Relaxed structures from a DFT study of these cases:
- Al on Ga's site near the interface of amorphous Al2O3 on amorphous InGa3Zn2O8
- Al on Ga's site with added H near the interface of amorphous Al2O3 on amorphous InGa3Zn2O8

They can include metastable forms and reference structures, such as a clean host or a free molecule. Learned potentials proposed many of the starting structures, and made any amorphous part.

A periodic cell (Al53Ga29HIn10O158Zn20, charge +4, net moment 1 μB), relaxed in r2SCAN:
271
Lattice="11 0 0 0 11 0 0 0 25.3497" pbc="T T T"
Ga 8.395 3.838 0.206
O 7.929 9.423 0.197
O 0.296 9.916 0.295
In 2.478 3.866 0.449
O 5.626 7.052 0.484
Zn 7.64 0.375 0.747
Zn 3.616 0.667 0.692
Ga 9.611 9.093 0.945
Ga 5.5 5.109 0.952
O 8.947 5.414 1.126
Ga 3.302 7.267 1.054
O 5.783 3.162 1.215
O 3.658 5.432 1.189
In 10.951 6.164 1.241
O 1.461 7.721 1.237
O 8.967 2.776 1.626
O 2.991 2.27 1.686
Zn 10.906 2.865 1.709
O 3.29 10.102 1.749
O 0.383 0.991 1.768
Zn 1.44 9.739 1.929
O 6.273 0.321 2.144
O 9.004 10.55 2.159
O 0.789 4.453 2.307
O 9.823 7.778 2.335
Ga 6.007 2.044 2.622
Zn 8.265 6.402 2.704
O 3.951 7.783 2.746
O 5.982 5.5 2.752
O 7.144 8.007 2.804
Ga 10.322 0.371 3.159
Zn 8.599 3.688 3.247
Ga 5.61 7.247 3.366
In 7.286 9.975 3.417
Ga 2.789 1.976 3.46
Ga 3.859 9.877 3.461
O 0.364 9.804 3.625
Zn 4.73 4.537 3.836
O 7.254 2.406 3.941
O 4.621 2.504 3.855
O 0.923 6.708 3.862
Ga 10.673 8.046 3.967
Ga 1.254 4.811 4.066
O 2.834 0.319 4.167
O 10.004 1.779 4.325
O 8.657 5.258 4.263
Zn 2.756 7.135 4.275
O 5.437 9.759 4.392
O 1.74 2.953 4.567
O 3.109 5.23 4.657
O 2.991 8.875 5.029
O 8.528 10.627 4.987
Ga 8.299 1.499 5.21
O 5.287 7.211 5.189
Zn 1.598 10.27 5.159
Ga 5.463 2.457 5.549
O 5.877 4.258 5.554
O 9.979 7.952 5.641
Zn 10.66 2.927 5.833
O 0.494 4.703 5.807
Ga 4.667 8.824 5.945
O 6.66 1.229 6.205
In 7.781 4.991 6.18
Zn 4.763 5.793 6.334
O 8.734 2.889 6.477
In 2.401 3.816 6.509
Zn 10.692 6.285 6.619
O 4.025 2.403 6.722
In 9.072 9.512 6.696
O 0.542 10.201 6.728
O 4.576 10.421 6.98
O 7.037 9.123 7.347
Ga 6.357 10.819 7.349
O 0.887 2.467 7.42
O 9.106 5.758 7.519
O 6.261 5.928 7.627
O 1.255 7.003 7.558
Zn 1.341 0.606 7.731
O 3.613 5.042 7.698
O 4.201 8.036 7.756
Ga 0.774 8.694 7.864
O 8.753 0.239 8.047
Ga 4.369 1.823 8.418
In 7.971 2.207 8.429
O 10.016 8.871 8.528
Ga 3.727 9.759 8.528
Zn 2.868 6.658 8.635
In 6.122 7.701 8.749
O 3.035 0.641 8.799
O 6.04 1.048 8.761
Ga 5.358 4.738 8.884
O 1.986 9.362 9.036
O 7.041 3.934 9.114
Ga 0.289 2.732 9.185
Zn 8.718 5.074 9.27
O 9.573 3.194 9.53
O 0.199 0.833 9.634
O 4.399 3.206 9.632
Ga 9.54 10.892 9.74
O 1.528 3.956 9.787
O 4.753 6.243 9.869
O 5.183 9.64 9.876
Ga 9.379 7.897 9.961
O 7.63 7.383 10.131
O 10.004 6.236 10.349
Zn 1.867 10.989 10.345
Zn 6.286 0.384 10.628
O 8.185 0.978 10.562
O 2.209 6.84 10.745
H 4.59 9.46 10.65
Ga 2.964 3.267 10.77
O 9.761 9.466 11.005
In 0.677 5.398 11.173
O 3.014 9.812 11.385
O 2.353 1.681 11.473
Ga 4.063 6.214 11.583
In 9.092 2.577 11.66
Zn 7.686 6.362 11.875
Ga 2.171 8.317 11.944
O 10.955 3.516 12.001
O 5.286 1.012 12.139
O 3.318 4.544 12.053
O 8.224 4.499 12.17
O 5.791 6.147 12.482
Zn 3.605 0.244 12.572
O 10.255 1.069 12.835
Ga 1.018 1.585 12.807
Ga 9.85 9.148 12.836
O 3.586 7.508 12.887
O 8.39 7.925 13.021
O 0.612 8.344 13.028
O 0.54 5.685 13.31
O 1.911 0.088 13.504
Ga 6.194 1.833 13.479
O 8.035 2.123 13.652
O 6.003 3.663 13.699
Al 0.051 4.066 13.714
Zn 4.153 4.178 13.729
Al 7.846 4.081 13.85
O 6.739 10.186 13.98
O 1.294 2.87 14.072
Al 7.236 8.556 14.207
Al 0.664 7.08 14.336
O 9.69 10.026 14.449
Ga 9.459 0.974 14.616
O 9.556 4.013 14.633
Al 3.814 7.532 14.67
O 7.554 5.623 14.781
O 4.239 5.757 15.005
O 5.815 7.663 14.982
O 3.388 9.307 15.063
Al 2.028 10.513 15.129
O 5.551 1.434 15.208
O 2.143 6.851 15.219
O 10.311 7.339 15.443
O 3.321 3.484 15.496
Al 5.927 5.802 15.547
Al 6.542 10.987 15.5
Al 1.514 2.542 15.84
Al 8.746 6.512 15.807
O 10.598 1.918 15.922
Al 2.604 5.185 15.863
O 8.113 8.299 15.879
O 8.181 0.406 16.027
O 2.373 0.984 16.029
Al 9.982 9.079 15.988
O 0.718 9.704 16.032
O 0.911 4.324 16.145
Al 4.821 2.783 16.185
Al 9.905 3.588 16.417
O 5.875 4.192 16.483
O 5.762 9.865 16.574
Al 4.098 9.43 16.681
Al 6.404 8.186 16.829
O 8.182 2.918 16.988
O 9.089 5.212 16.976
O 6.83 6.407 17.135
O 4.331 7.747 17.108
Al 7.392 4.455 17.379
Al 8.114 1.282 17.561
O 2.757 5.394 17.607
O 4.404 2.018 17.676
Al 1.242 9.664 17.749
O 2.98 10.229 17.652
O 1.658 2.546 17.804
Al 2.801 1.066 17.912
O 10.242 9.122 18.038
Al 3.055 7.054 18.145
O 10.423 3.483 18.24
Al 1.324 4.364 18.211
O 1.53 7.988 18.203
O 6.647 0.677 18.343
O 6.989 8.562 18.464
O 0.995 0.203 18.61
O 9.484 0.85 18.573
Al 0.054 1.827 18.581
O 0.27 5.737 18.683
Al 10.882 7.446 18.861
Al 9.591 5.042 18.979
Al 7.395 6.865 18.955
O 7.62 4.832 19.101
O 9.15 6.891 19.11
Al 5.231 1.625 19.21
Al 6.505 10.111 19.354
Al 9.565 10.251 19.359
O 3.504 0.979 19.666
O 4.89 9.378 19.726
O 3.609 6.867 19.781
O 2.05 4.23 20.006
O 6.088 6.485 20.099
O 6.027 2.978 20.155
O 0.594 1.889 20.293
O 8.061 10.08 20.25
Al 1.127 0.14 20.485
Al 6.251 4.753 20.536
O 5.8 0.512 20.624
O 2.3 9.76 20.629
O 9.844 4.655 20.716
Al 3.057 5.508 20.716
O 0.311 7.543 20.672
Al 5.041 7.858 20.69
Al 3.966 10.565 20.685
O 10.606 10.224 20.756
Al 1.481 3.042 21.212
Al 6.634 1.852 21.491
O 4.455 4.723 21.491
Al 0.094 5.713 21.566
Al 1.916 8.256 21.6
O 1.809 6.345 21.716
O 6.362 8.529 21.744
Al 7.708 9.563 21.919
O 8.319 2.331 21.964
O 3.726 8.095 21.986
Al 8.885 4.127 22.137
O 7.257 4.905 22.06
O 1.127 0.381 22.281
O 2.821 2.436 22.251
O 0.644 4.057 22.382
O 4.04 10.913 22.511
Al 10.74 10.187 22.608
Al 4.216 3.427 22.698
O 9.221 9.07 22.716
O 9.912 6.069 22.788
O 7.201 0.096 22.865
O 5.708 2.489 22.858
Al 2.597 0.818 23.057
O 0.935 8.829 23.058
Al 8.533 1.331 23.456
Al 6.732 5.763 23.521
Al 9.372 7.499 23.558
Al 4.31 7.997 23.609
Al 5.493 10.833 23.567
O 5.116 6.426 23.698
O 10.051 0.484 23.867
O 9.356 3.76 23.894
Al 0.119 3.997 24.047
O 7.709 7.129 24.055
O 5.483 9.191 24.239
O 4.118 3.547 24.454
O 2.172 0.569 24.71
O 2.943 8.019 24.701
Al 5.772 2.611 24.77
O 6.719 4.526 24.826
Al 1.118 8.408 24.822
O 5.171 0.905 24.91
O 7.613 1.93 24.86
O 0.989 5.197 24.986
O 10.357 7.719 25.011
O 0.562 2.622 25.082
Al 6.741 8.244 25.064
Al 0.467 0.771 25.237

A periodic cell (Al53Ga29HIn10O158Zn20, net moment 1 μB), relaxed in r2SCAN:
271
Lattice="11 0 0 0 11 0 0 0 25.3497" pbc="T T T"
Ga 8.356 3.914 0.228
O 7.86 9.38 0.212
O 0.274 9.905 0.273
In 2.5 3.904 0.441
Zn 7.565 0.336 0.717
Zn 3.592 0.679 0.68
O 5.596 7.193 0.716
Ga 9.576 9.09 0.922
Ga 5.53 5.232 0.958
Ga 3.431 7.346 0.995
O 5.774 3.192 1.203
O 3.673 5.472 1.153
O 8.943 5.471 1.151
In 10.979 6.191 1.249
O 1.508 7.73 1.187
O 8.963 2.827 1.608
O 2.978 2.286 1.675
Zn 10.908 2.861 1.698
O 3.28 10.095 1.712
O 0.346 0.98 1.762
Zn 1.426 9.711 1.9
O 8.974 10.556 2.124
O 6.261 0.352 2.174
O 0.788 4.455 2.309
O 9.858 7.799 2.321
Ga 6.025 2.096 2.618
O 6.001 5.506 2.793
Zn 8.296 6.404 2.765
O 3.925 7.818 2.773
O 7.249 8.001 3.087
Ga 10.27 0.375 3.166
Zn 8.688 3.676 3.282
Ga 5.616 7.283 3.325
Ga 3.84 9.856 3.435
Ga 2.809 2.007 3.458
In 7.278 10.016 3.467
O 0.367 9.829 3.602
O 0.94 6.712 3.845
O 4.633 2.538 3.864
O 7.266 2.459 3.939
Zn 4.767 4.574 3.903
Ga 10.702 8.066 3.957
O 2.851 0.334 4.122
Ga 1.254 4.808 4.067
O 9.995 1.881 4.263
O 8.725 5.249 4.308
Zn 2.786 7.127 4.302
O 5.406 9.763 4.385
O 1.736 2.945 4.577
O 3.096 5.208 4.673
O 8.673 10.694 4.908
O 2.94 8.898 5.033
Zn 1.594 10.33 5.128
Ga 8.305 1.537 5.208
O 5.163 7.212 5.156
Ga 5.478 2.451 5.564
O 5.903 4.26 5.618
O 10.051 7.999 5.647
Zn 10.708 2.907 5.845
O 0.508 4.711 5.817
Ga 4.613 8.844 5.954
O 6.649 1.143 6.106
In 7.829 4.99 6.217
Zn 4.827 5.841 6.404
O 8.751 2.883 6.504
In 2.439 3.872 6.523
Zn 10.735 6.325 6.597
O 4.03 2.422 6.731
In 9.142 9.592 6.682
O 0.572 10.282 6.718
O 4.54 10.427 6.991
O 7.106 9.159 7.194
O 0.945 2.472 7.433
Ga 6.318 10.808 7.376
O 9.178 5.783 7.542
O 1.304 7.025 7.541
Zn 1.524 0.62 7.713
O 6.335 5.989 7.66
O 3.664 5.079 7.754
O 4.227 8.023 7.766
Ga 0.855 8.738 7.801
O 8.841 0.258 8.078
Ga 4.425 1.901 8.444
In 8.022 2.217 8.487
O 10.104 8.855 8.496
Zn 2.908 6.707 8.649
O 6.108 1.15 8.701
In 6.215 7.819 8.717
Ga 3.867 9.757 8.668
O 3.127 0.703 8.872
Ga 5.442 4.812 8.959
O 2.051 9.441 8.96
O 7.112 3.981 9.134
Ga 0.354 2.733 9.2
Zn 8.761 5.094 9.263
O 9.644 3.24 9.558
O 5.49 9.669 9.63
O 0.236 0.874 9.719
O 4.48 3.27 9.67
O 1.593 3.959 9.83
Ga 9.576 10.939 9.79
Ga 9.454 7.941 9.926
O 4.892 6.29 9.979
O 7.722 7.367 10.12
Zn 1.892 0.008 10.335
O 10.02 6.276 10.529
Zn 6.289 0.222 10.557
O 8.194 1.008 10.571
O 2.262 6.89 10.742
Ga 3.057 3.308 10.816
O 9.774 9.484 11.024
In 0.768 5.373 11.221
O 3.001 9.812 11.339
H 6.375 7.445 11.414
O 2.432 1.716 11.507
Ga 4.099 6.413 11.635
In 9.156 2.573 11.684
Zn 8.352 6.291 11.864
O 3.453 4.649 12.05
Ga 2.155 8.367 11.975
O 5.315 1.01 12.06
O 10.99 3.523 12.09
O 8.206 4.446 12.173
O 5.928 7.298 12.27
Zn 3.652 0.198 12.521
O 10.268 1.027 12.832
Ga 1.043 1.526 12.773
Ga 9.829 9.156 12.875
O 3.418 7.468 13.043
O 8.442 7.873 13.032
O 0.587 8.335 13.025
O 0.627 5.654 13.319
Ga 6.176 1.863 13.396
O 1.942 0.032 13.495
O 8.019 2.107 13.635
Al 6.752 8.285 13.577
O 5.983 3.678 13.675
Zn 4.11 4.146 13.756
O 6.633 10 13.808
Al 0.159 4.051 13.868
Al 7.829 4.06 13.856
O 1.369 2.761 14.043
Al 0.714 7.068 14.311
O 9.716 10.024 14.484
Ga 9.451 0.941 14.606
O 9.536 4 14.611
O 7.516 5.614 14.768
Al 3.747 7.512 14.852
O 4.22 5.716 15.015
O 5.826 7.613 15.008
O 5.525 1.358 15.113
O 3.403 9.319 15.1
Al 2.033 10.481 15.138
O 2.1 6.817 15.314
Al 6.503 10.85 15.31
O 10.347 7.283 15.365
O 3.322 3.437 15.508
Al 5.899 5.793 15.608
Al 8.781 6.501 15.746
Al 1.515 2.508 15.817
O 8.083 0.384 15.927
O 10.574 1.901 15.906
O 0.851 4.297 15.854
Al 2.554 5.131 15.859
O 2.345 0.954 16.047
Al 9.985 9 15.99
O 0.724 9.656 16.044
O 8.291 8.225 16.095
Al 4.826 2.701 16.159
Al 9.854 3.564 16.391
O 5.865 4.13 16.466
O 5.778 9.802 16.505
Al 6.626 8.222 16.736
Al 4.113 9.38 16.741
O 9.034 5.183 16.933
O 8.155 2.873 16.971
O 4.12 7.653 16.983
O 6.732 6.388 17.157
Al 7.371 4.418 17.372
Al 8.041 1.212 17.493
O 2.662 5.302 17.605
O 4.399 1.961 17.663
O 2.971 10.209 17.667
O 1.638 2.585 17.763
Al 1.223 9.638 17.774
Al 2.774 1.042 17.918
Al 2.948 6.98 18.133
O 10.27 9.132 18.091
O 10.413 3.485 18.195
O 1.49 7.968 18.226
O 6.613 0.616 18.335
Al 1.285 4.347 18.351
O 9.451 0.829 18.488
Al 0.014 1.816 18.525
O 6.926 8.546 18.465
O 0.989 0.231 18.574
O 0.212 5.745 18.575
Al 9.555 5.075 18.949
Al 7.334 6.845 18.934
Al 10.845 7.448 18.948
O 7.593 4.801 19.084
O 9.084 6.883 19.068
Al 5.224 1.569 19.216
Al 9.546 10.26 19.345
Al 6.462 10.067 19.398
O 4.802 9.364 19.641
O 3.482 0.958 19.672
O 3.548 6.806 19.764
O 6.057 2.92 20.129
O 1.968 4.258 20.072
O 6.043 6.451 20.088
O 0.563 1.916 20.24
O 8.053 10.094 20.225
Al 1.079 0.169 20.474
Al 6.225 4.71 20.532
O 5.795 0.471 20.627
Al 4.99 7.843 20.632
O 2.19 9.756 20.583
O 9.872 4.717 20.671
O 0.273 7.511 20.669
Al 3.869 10.487 20.676
Al 3.027 5.509 20.819
O 10.535 10.335 20.768
Al 1.387 3.043 21.252
O 4.451 4.608 21.383
Al 6.655 1.823 21.491
Al 0.126 5.843 21.539
Al 1.812 8.167 21.532
O 6.339 8.606 21.589
O 1.884 6.263 21.925
O 3.676 8.209 21.878
Al 7.697 9.586 21.893
O 8.336 2.357 21.97
O 7.269 4.891 22.03
Al 8.956 4.225 22.145
O 1.096 0.422 22.269
O 2.767 2.462 22.256
O 0.487 3.991 22.398
O 3.997 10.939 22.483
Al 10.713 10.193 22.592
Al 4.207 3.41 22.671
O 9.185 9.068 22.717
O 7.186 0.117 22.845
O 5.7 2.475 22.844
O 9.854 6.048 22.762
Al 2.566 0.836 23.049
O 0.904 8.844 23.033
Al 6.648 5.775 23.447
O 5.073 6.393 23.412
Al 8.527 1.377 23.466
Al 4.284 7.914 23.481
Al 5.457 10.812 23.528
Al 9.316 7.485 23.552
O 10.026 0.488 23.872
O 9.314 3.776 23.941
O 7.646 7.123 24.041
Al 0.081 3.975 24.079
O 5.455 9.148 24.137
O 4.093 3.502 24.43
O 2.953 8.022 24.63
O 2.148 0.563 24.701
Al 5.75 2.607 24.771
O 6.686 4.588 24.827
Al 1.126 8.399 24.781
O 5.16 0.877 24.897
O 7.575 1.925 24.866
O 0.963 5.179 24.995
O 10.338 7.71 24.986
O 0.548 2.603 25.09
Al 6.645 8.206 25.071
Al 0.44 0.759 25.239

A periodic cell (Al53Ga29HIn10O158Zn20, charge +1), relaxed in r2SCAN:
271
Lattice="11 0 0 0 11 0 0 0 25.3497" pbc="T T T"
Ga 8.351 3.885 0.233
O 7.851 9.369 0.233
O 0.272 9.899 0.28
In 2.503 3.898 0.442
Zn 7.542 0.318 0.699
Zn 3.593 0.673 0.676
O 5.608 7.197 0.769
Ga 9.577 9.081 0.92
Ga 5.53 5.226 0.964
Ga 3.421 7.338 1.008
O 5.783 3.183 1.213
O 8.943 5.443 1.166
O 3.674 5.467 1.168
In 10.972 6.177 1.235
O 1.501 7.721 1.197
O 8.964 2.804 1.624
O 2.988 2.284 1.679
Zn 10.913 2.861 1.696
O 3.299 10.094 1.724
O 0.363 0.98 1.76
Zn 1.446 9.707 1.884
O 8.985 10.541 2.132
O 6.271 0.346 2.184
O 0.784 4.454 2.326
O 9.864 7.783 2.321
Ga 6.037 2.088 2.623
O 6.004 5.489 2.806
Zn 8.306 6.393 2.769
O 3.917 7.814 2.794
Ga 10.293 0.364 3.147
O 7.263 7.979 3.131
Zn 8.677 3.673 3.275
Ga 5.618 7.272 3.303
Ga 3.862 9.849 3.444
Ga 2.826 2 3.457
In 7.293 9.999 3.453
O 0.391 9.822 3.593
O 4.649 2.537 3.874
Zn 4.782 4.569 3.926
O 0.971 6.706 3.879
Ga 10.732 8.06 3.935
O 7.266 2.442 3.969
O 2.885 0.333 4.134
Ga 1.274 4.803 4.076
O 10.022 1.836 4.277
O 8.733 5.229 4.311
Zn 2.807 7.128 4.351
O 5.428 9.769 4.4
O 1.76 2.937 4.584
O 3.119 5.197 4.72
O 8.659 10.666 4.921
O 2.969 8.901 5.072
Zn 1.615 10.328 5.109
Ga 8.334 1.51 5.21
O 5.165 7.209 5.158
Ga 5.52 2.439 5.557
O 10.074 7.997 5.62
O 5.913 4.255 5.651
Zn 10.757 2.888 5.829
O 0.546 4.694 5.832
Ga 4.655 8.838 5.965
O 6.683 1.143 6.15
In 7.838 4.971 6.216
Zn 4.842 5.87 6.436
O 8.799 2.861 6.49
In 2.487 3.877 6.527
Zn 10.759 6.324 6.562
O 4.072 2.425 6.74
In 9.134 9.54 6.659
O 0.607 10.31 6.7
O 4.575 10.382 7.03
O 7.118 9.124 7.209
O 1.013 2.474 7.433
O 1.354 7.061 7.424
Ga 6.351 10.781 7.397
O 9.198 5.781 7.486
Zn 1.579 0.613 7.702
O 6.363 5.995 7.663
Ga 0.883 8.758 7.749
O 3.695 5.096 7.812
O 4.284 7.972 7.864
O 8.864 0.231 8.021
Ga 4.463 1.865 8.44
In 8.062 2.181 8.442
O 10.135 8.844 8.451
Zn 2.851 6.734 8.637
O 6.146 1.128 8.714
Ga 3.906 9.709 8.718
In 6.297 7.798 8.786
O 3.168 0.673 8.867
Ga 5.495 4.755 8.907
O 2.074 9.405 8.953
O 7.202 3.968 9.057
Ga 0.422 2.699 9.203
Zn 8.951 5.048 9.224
O 9.7 3.176 9.516
O 0.296 0.837 9.645
O 4.537 3.236 9.66
O 5.552 9.653 9.654
Ga 9.641 10.885 9.697
O 1.658 3.905 9.862
Ga 9.637 7.851 9.923
O 7.877 7.379 10.127
O 5.319 6.091 10.192
O 10.323 6.198 10.192
Zn 1.937 0.001 10.33
O 8.255 0.952 10.518
Zn 6.325 0.219 10.574
O 2.452 6.866 10.7
Ga 3.143 3.279 10.846
O 9.924 9.473 10.924
In 0.869 5.341 11.209
O 3.08 9.818 11.301
Zn 7.141 5.954 11.357
O 2.458 1.696 11.503
In 9.122 2.547 11.628
Ga 4.273 6.428 11.735
Ga 2.231 8.365 11.934
O 5.343 1.067 12.033
O 8.14 4.462 12.036
H 8.211 8.104 11.964
O 10.949 3.416 12.096
O 3.493 4.648 12.058
Zn 3.714 0.18 12.538
O 5.974 7.082 12.453
O 10.317 0.721 12.725
Ga 1.043 1.473 12.75
Ga 10.039 9.619 12.807
O 0.621 8.402 12.947
O 8.362 8.377 12.887
O 3.436 7.507 13.056
O 0.632 5.637 13.253
Ga 6.213 1.872 13.403
O 1.989 0.006 13.487
O 8.087 2.06 13.554
O 6.04 3.696 13.632
Al 6.608 8.328 13.566
Zn 4.16 4.17 13.773
Al 7.839 4.18 13.767
O 6.379 10.042 13.828
Al 0.143 4.039 13.859
O 1.318 2.705 14.025
Al 0.687 7.095 14.214
O 9.496 4.033 14.559
O 9.707 10.075 14.563
Ga 9.377 0.945 14.658
O 7.507 5.688 14.732
Al 3.714 7.531 14.88
O 4.211 5.743 15.011
O 5.48 1.423 15.101
O 5.816 7.67 15.09
O 3.412 9.33 15.133
Al 2.045 10.477 15.148
O 2.054 6.82 15.254
O 10.32 7.294 15.271
Al 6.382 10.879 15.34
O 3.291 3.46 15.481
Al 5.892 5.849 15.608
Al 8.776 6.519 15.733
Al 1.495 2.512 15.8
O 0.811 4.296 15.775
Al 2.509 5.151 15.828
O 7.976 0.421 15.917
O 10.514 1.922 15.866
O 2.32 0.963 16.046
Al 10 8.989 15.991
O 0.74 9.633 16.042
O 8.306 8.239 16.105
Al 4.792 2.746 16.172
Al 9.814 3.584 16.368
O 5.846 4.168 16.445
O 5.749 9.826 16.578
Al 6.647 8.256 16.748
Al 4.093 9.361 16.79
O 9.022 5.199 16.91
O 8.126 2.895 16.962
O 4.053 7.633 16.986
O 6.736 6.403 17.167
Al 7.349 4.447 17.363
Al 7.999 1.237 17.493
O 2.608 5.298 17.578
O 4.369 1.991 17.668
O 1.603 2.596 17.744
O 2.946 10.221 17.68
Al 1.206 9.639 17.781
Al 2.747 1.052 17.917
Al 2.905 6.962 18.144
O 10.258 9.137 18.088
O 10.387 3.492 18.178
O 1.465 7.969 18.243
O 6.585 0.645 18.353
Al 1.266 4.344 18.372
O 9.424 0.834 18.466
Al 10.984 1.824 18.529
O 6.928 8.558 18.482
O 0.963 0.24 18.571
O 0.197 5.743 18.593
Al 7.324 6.853 18.941
Al 9.536 5.073 18.959
Al 10.826 7.45 18.964
O 7.584 4.803 19.082
O 9.072 6.883 19.077
Al 5.196 1.587 19.224
Al 9.527 10.269 19.338
Al 6.444 10.083 19.401
O 4.786 9.367 19.637
O 3.456 0.971 19.674
O 3.532 6.793 19.763
O 6.037 2.929 20.142
O 1.97 4.25 20.076
O 6.032 6.455 20.093
O 0.546 1.924 20.238
O 8.036 10.118 20.231
Al 1.066 0.173 20.471
Al 6.215 4.716 20.541
O 5.762 0.476 20.636
Al 4.976 7.847 20.629
O 2.182 9.761 20.59
O 9.86 4.712 20.677
O 0.255 7.514 20.684
Al 3.861 10.5 20.675
Al 3.018 5.508 20.834
O 10.521 10.339 20.762
Al 1.383 3.037 21.257
O 4.445 4.62 21.408
Al 6.641 1.824 21.494
Al 0.113 5.841 21.545
Al 1.801 8.166 21.535
O 6.322 8.613 21.595
O 1.868 6.26 21.931
O 3.666 8.189 21.882
Al 7.687 9.587 21.893
O 8.324 2.356 21.973
O 7.26 4.892 22.039
Al 8.945 4.22 22.151
O 1.081 0.429 22.268
O 2.763 2.459 22.264
O 0.483 3.988 22.401
O 3.986 10.93 22.492
Al 10.703 10.191 22.587
Al 4.201 3.407 22.681
O 9.175 9.066 22.717
O 9.845 6.039 22.774
O 7.178 0.115 22.852
O 5.694 2.472 22.856
Al 2.556 0.829 23.049
O 0.897 8.848 23.038
Al 8.522 1.375 23.465
Al 6.644 5.77 23.459
O 5.07 6.395 23.47
Al 4.274 7.913 23.488
Al 5.449 10.804 23.53
Al 9.308 7.482 23.551
O 10.02 0.483 23.879
O 9.311 3.763 23.948
Al 0.078 3.969 24.078
O 7.642 7.118 24.054
O 5.447 9.143 24.151
O 4.093 3.494 24.443
O 2.948 8.022 24.644
O 2.145 0.556 24.704
Al 5.749 2.6 24.776
O 6.685 4.582 24.84
Al 1.121 8.395 24.781
O 5.171 0.866 24.909
O 7.577 1.925 24.874
O 0.965 5.17 24.999
O 10.332 7.705 24.988
O 0.548 2.601 25.095
Al 6.634 8.195 25.08
Al 0.436 0.755 25.234
